Relaxed structures: CdI2 on MgPSe3

In the stack, the two sheets are strained by up to about 3% to share a cell.

The stack (Cd9I18Mg8P8Se24), relaxed in r2SCAN+rVV10:
67
Lattice="12.7684 0 0 -6.3842 11.0578 0 0 0 24.5976" pbc="T T F"
Se 7.414 1.849 6.998
Se 1.03 1.85 6.998
Se -2.105 3.712 6.998
Se 4.279 3.713 6.997
Se 1.076 5.496 6.997
Se 7.461 5.495 6.998
Se -2.163 7.377 6.997
Se 4.222 7.38 6.998
Se -5.292 9.242 6.993
Se 1.087 9.242 6.997
Se -2.118 11.026 6.997
Se 4.267 11.024 6.998
P 0.001 3.688 7.604
P 6.384 3.686 7.604
P -3.19 9.214 7.604
P 3.191 9.215 7.605
Mg 3.193 1.844 8.67
Mg 9.575 1.843 8.67
Mg 0 7.371 8.672
Mg 6.385 7.371 8.67
Mg 0.002 0.002 8.763
Mg 6.383 -0.001 8.766
Mg -3.189 5.527 8.771
Mg 3.19 5.523 8.769
P 0.002 3.689 9.822
P 6.384 3.685 9.822
P -3.192 9.213 9.822
P 3.189 9.214 9.824
Se -1.069 1.88 10.428
Se 5.302 1.879 10.433
Se 2.105 3.661 10.441
Se 8.488 3.653 10.434
Se -1.038 5.523 10.43
Se 5.361 5.526 10.423
Se -4.264 7.404 10.442
Se 2.116 7.398 10.43
Se -1.081 9.194 10.417
Se 5.292 9.19 10.439
Se -4.222 11.046 10.437
Se 2.162 11.051 10.443
I 2.438 1.404 14.143
I 6.697 1.396 14.143
I 0.316 5.083 14.144
I 8.824 5.09 14.143
I 2.44 8.777 14.146
I 6.699 8.77 14.143
I 10.943 1.393 14.153
I 4.558 5.081 14.152
I -1.826 8.766 14.155
Cd 0.312 0.169 15.872
Cd 4.564 0.172 15.869
Cd 8.822 0.171 15.873
Cd -1.818 3.857 15.873
Cd 2.437 3.856 15.869
Cd 6.694 3.857 15.87
Cd -3.946 7.54 15.871
Cd 0.31 7.541 15.874
Cd 4.567 7.541 15.872
I 0.309 2.628 17.596
I 4.567 2.627 17.597
I 8.822 2.629 17.597
I -1.817 6.312 17.597
I 2.437 6.315 17.597
I 6.694 6.313 17.596
I -3.947 10.001 17.597
I 0.31 9.999 17.596
I 4.567 9.998 17.597
